Relaxed point defects in Cu3SbSe3 (Pnma)

Each is one defect in a periodic cell, named by the atoms that it adds and removes. Nearby atoms may have rearranged, and its site needn't be the most stable one. Unless it was free, the lattice is the bulk crystal's, which may come from another functional.

One interstitial H atom (Cu24HSb8Se24, charge +1), loosely relaxed in r2SCAN:
57
Lattice="-8.0158 0 6.8275 -8.0158 0 -6.8275 0 -10.6086 0" pbc="T T T"
Se -8.096 -2.658 -5.835
H -7.793 -10.236 -5.039
Cu -9.224 -0.762 -5.05
Cu -8.849 -4.756 -4.938
Se -6.759 -5.94 -4.452
Se -6.459 -9.852 -4.393
Sb -10.05 -7.843 -4.161
Cu -9.76 -2.754 -3.672
Cu -6.343 -7.852 -2.899
Sb -6.005 -2.654 -2.595
Se -11.977 -7.949 -2.427
Se -3.926 -7.892 -2.441
Se -9.277 -0.574 -2.443
Se -9.273 -4.684 -2.296
Cu -7.173 -10.112 -1.866
Cu -7.228 -5.815 -1.689
Cu -11.214 -10.074 -1.588
Cu -3.168 -10.009 -1.561
Cu -11.195 -5.858 -1.577
Cu -3.197 -5.733 -1.605
Se -5.235 -0.618 -1.064
Se -13.285 -4.671 -1.036
Se -5.281 -4.648 -1.002
Se -13.284 -0.62 -1.043
Se -7.939 -7.99 -0.947
Sb -9.998 -2.566 -0.814
Sb -1.984 -2.598 -0.817
Cu -10.351 -7.952 -0.409
Cu -2.353 -7.852 -0.431
Cu -13.703 -2.677 0.363
Cu -5.661 -2.587 0.387
Sb -13.98 -7.751 0.661
Sb -5.995 -7.981 0.832
Se -10.726 -5.905 1.032
Se -8.072 -2.602 0.966
Se -10.734 -9.908 1.068
Se -2.79 -9.838 1.052
Se -2.756 -5.905 1.063
Cu -12.761 -0.589 1.424
Cu -12.826 -4.788 1.577
Cu -4.854 -4.717 1.596
Cu -4.797 -0.506 1.58
Cu -8.846 -0.508 1.844
Cu -8.808 -4.714 1.85
Se -6.742 -9.977 2.391
Se -6.754 -5.935 2.365
Se -12.1 -2.662 2.448
Se -4.094 -2.624 2.472
Sb -10.013 -7.885 2.615
Cu -9.689 -2.642 3.011
Cu -6.382 -7.954 3.8
Sb -6.041 -2.667 4.244
Se -9.291 -0.603 4.449
Se -9.252 -4.625 4.475
Cu -7.193 -10.087 4.985
Cu -7.198 -5.844 5.013
Se -7.964 -7.977 5.861

One interstitial H atom (Cu24HSb8Se24, charge -1), relaxed in r2SCAN:
57
Lattice="-8.0158 0 6.8275 -8.0158 0 -6.8275 0 -10.6086 0" pbc="T T T"
Se -8.09 -2.648 -5.841
Cu -8.813 -4.799 -5
Cu -8.818 -0.505 -4.983
Se -6.686 -10.054 -4.487
Se -6.701 -5.913 -4.547
Sb -10.03 -7.926 -4.258
Cu -9.643 -2.647 -3.797
Cu -6.331 -7.958 -3.173
Sb -6.011 -2.707 -2.597
Se -11.981 -7.954 -2.499
Se -4.006 -7.974 -2.378
Se -9.286 -4.643 -2.364
Se -9.263 -0.632 -2.366
Cu -7.186 -5.806 -1.898
Cu -7.155 -10.032 -1.784
Cu -11.237 -10.104 -1.636
Cu -3.206 -10.097 -1.552
Cu -3.176 -5.87 -1.577
Cu -11.233 -5.804 -1.641
Se -8.191 -7.933 -1.483
Se -13.293 -4.675 -1.013
Se -5.29 -4.694 -1.021
Se -13.249 -0.699 -1.028
Se -5.301 -0.661 -1.042
Sb -10.047 -2.615 -0.823
Sb -2.038 -2.645 -0.75
Cu -10.481 -7.96 -0.472
Cu -2.35 -7.974 -0.368
Cu -13.679 -2.658 0.44
Cu -5.737 -2.664 0.384
Sb -14.015 -8.018 0.794
Sb -6.637 -8.032 0.78
Se -2.742 -9.988 1.045
Se -2.747 -5.919 1.003
Se -8.141 -2.651 0.981
Se -10.683 -9.903 1.089
Se -10.684 -5.991 1.053
H -8.303 -8.029 1.343
Cu -12.753 -4.791 1.539
Cu -12.731 -0.534 1.538
Cu -4.808 -4.769 1.577
Cu -4.77 -0.592 1.553
Cu -8.792 -4.793 1.92
Cu -8.794 -0.507 1.915
Se -4.037 -2.684 2.44
Se -6.657 -10.158 2.534
Se -6.693 -5.848 2.47
Se -12.087 -2.671 2.473
Sb -10.007 -7.919 2.731
Cu -9.677 -2.656 3.04
Cu -6.351 -7.978 3.669
Sb -5.963 -2.704 4.198
Se -9.285 -4.647 4.524
Se -9.289 -0.668 4.512
Cu -7.175 -5.902 4.946
Cu -7.134 -10.096 5
Se -7.935 -7.994 5.859
